Relaxed structures: P-3m1 Ni2In3(01-11) on Fm-3m HoAs(100)

3 cells of Ni2In3(01-11) on 5 of HoAs(100), with [1-101] along [01-3]; the film is strained by −0.7% and −1.9% in the plane and +1.2% along its normal. The learned potential PET-MAD placed the film on the substrate, for up to three pairs of terminations. DFT then relaxed up to 6 Å on each side of the interface, with the rest of the substrate held and the rest of the film rigid, and the same atoms of each slab alone.

The interface (20 As, 20 Ho, 36 In and 24 Ni atoms), relaxed in r2SCAN+rVV10:
100
Lattice="4.0753 8.1507 0 -8.1507 4.0753 0 0 0 35.84" pbc="T T F"
As -0.001 0.005 6.821
As -4.076 4.081 6.821
As -0.001 4.081 6.821
As -4.076 8.156 6.821
As -0.001 8.156 6.821
Ho -2.04 2.044 6.964
Ho -6.116 6.119 6.964
Ho -2.04 6.12 6.964
Ho 2.035 6.12 6.964
Ho -2.04 10.195 6.964
Ho -0.001 0.004 9.767
As -2.04 2.042 9.796
Ho -4.076 4.079 9.767
Ho -0.001 4.079 9.767
As -6.115 6.117 9.796
As -2.04 6.117 9.796
As 2.035 6.117 9.796
Ho -4.076 8.155 9.767
Ho -0.001 8.155 9.767
As -2.04 10.192 9.796
Ho -6.11 6.11 12.607
As 0.014 8.155 12.608
Ho -2.034 10.206 12.633
Ho -2.041 2.037 12.678
As -4.058 4.084 12.663
As -0.009 4.065 12.673
Ho -2.03 6.112 12.654
Ho 2.039 6.096 12.682
As -4.069 8.148 12.655
As 4.053 8.139 12.683
As -6.15 6.046 15.376
Ho -0.033 8.223 15.376
Ho 0.021 4.049 15.501
Ho -4.015 4.13 15.55
Ho -4.069 8.111 15.506
Ho 4.031 8.136 15.545
As -2.05 10.225 15.482
As 2.067 6.009 15.64
As -1.957 6.157 15.603
As -2.053 1.988 15.728
Ni 2.489 5.006 17.975
In -6.32 6.444 17.965
In 0.307 6.527 17.958
Ni 1.258 9.042 17.982
In -1.038 10.546 17.97
Ni -4.204 4.898 18.422
In -2.22 3.346 18.594
In -3.613 7.425 18.68
In 3.194 7.406 18.721
Ni -0.355 1.713 19.396
Ni -1.761 5.755 19.489
Ni -3.088 9.836 19.486
In 0.466 4.256 19.701
In -6.331 4.237 19.819
In -0.903 8.342 19.77
In -5.142 9.181 20.831
In 1.685 9.19 20.808
In -3.73 5.097 20.984
Ni -1.509 3.578 21.287
Ni -2.899 7.643 21.299
Ni -4.247 11.727 21.332
In 0.417 1.964 21.887
In -0.919 6.041 21.905
In -2.318 10.103 21.926
Ni -5.76 4.428 22.525
Ni 1.043 4.43 22.488
Ni -0.319 8.518 22.481
In -3.507 2.88 22.873
In -4.896 7.01 22.878
In 1.903 6.996 22.856
In -0.977 3.76 24.02
In -2.335 7.835 24.02
In -3.694 11.911 24.02
Ni -6.906 6.311 24.365
Ni -0.114 6.311 24.365
Ni -1.472 10.386 24.365
In -4.95 4.699 25.001
In 1.842 4.699 25.001
In 0.484 8.774 25.001
Ni -2.968 3.096 25.584
Ni -4.326 7.171 25.584
Ni 2.466 7.171 25.584
In -0.775 1.562 25.958
In -2.133 5.638 25.958
In -3.492 9.713 25.958
In -6.318 6.505 27.092
In 0.474 6.505 27.092
In -0.884 10.58 27.092
Ni -4.108 4.979 27.499
Ni -5.467 9.054 27.499
Ni 1.325 9.054 27.499
In -2.311 3.313 28.357
In -3.67 7.389 28.357
In 3.123 7.389 28.357
Ni -0.247 1.739 28.489
Ni -1.605 5.814 28.489
Ni -2.964 9.889 28.489
In -6.293 4.25 28.99
In 0.499 4.25 28.99
In -0.859 8.325 28.99

The strained slab of P-3m1 Ni2In3(01-11) alone (36 In and 24 Ni atoms), relaxed in r2SCAN+rVV10:
60
Lattice="4.0753 8.1507 0 -8.1507 4.0753 0 0 0 25.6" pbc="T T F"
In -6.322 6.497 7.288
In 0.471 6.497 7.288
In -0.888 10.572 7.289
Ni -4.199 4.941 7.743
Ni -5.558 9.016 7.743
Ni 1.235 9.017 7.743
In -2.155 3.358 7.892
In -3.514 7.434 7.893
In 3.278 7.434 7.894
Ni -0.357 1.693 8.749
Ni -1.715 5.769 8.749
Ni -3.074 9.844 8.749
In -6.307 4.239 9.134
In 0.485 4.238 9.134
In -0.873 8.313 9.134
In -3.702 5.107 10.271
In -5.061 9.182 10.271
In 1.731 9.183 10.271
Ni -1.497 3.578 10.654
Ni -2.855 7.653 10.654
Ni -4.214 11.729 10.653
In 0.467 1.969 11.232
In -0.891 6.044 11.232
In -2.249 10.12 11.232
Ni -5.726 4.433 11.889
Ni 1.067 4.433 11.889
Ni -0.292 8.508 11.889
In -3.497 2.912 12.232
In -4.855 6.987 12.231
In 1.937 6.987 12.231
In -0.948 3.763 13.375
In -2.306 7.838 13.375
In -3.665 11.913 13.375
Ni -6.877 6.313 13.721
Ni -0.085 6.313 13.721
Ni -1.444 10.389 13.721
In -4.921 4.701 14.357
In 1.871 4.701 14.357
In 0.512 8.777 14.357
Ni -2.939 3.099 14.94
Ni -4.298 7.174 14.94
Ni 2.495 7.174 14.94
In -0.746 1.565 15.313
In -2.105 5.64 15.313
In -3.463 9.716 15.313
In -6.289 6.507 16.448
In 0.503 6.507 16.448
In -0.855 10.582 16.448
Ni -4.08 4.981 16.854
Ni -5.438 9.056 16.854
Ni 1.354 9.056 16.854
In -2.282 3.316 17.712
In -3.641 7.391 17.712
In 3.152 7.391 17.712
Ni -0.218 1.741 17.845
Ni -1.577 5.817 17.845
Ni -2.935 9.892 17.845
In -6.264 4.252 18.345
In 0.528 4.252 18.345
In -0.83 8.327 18.345
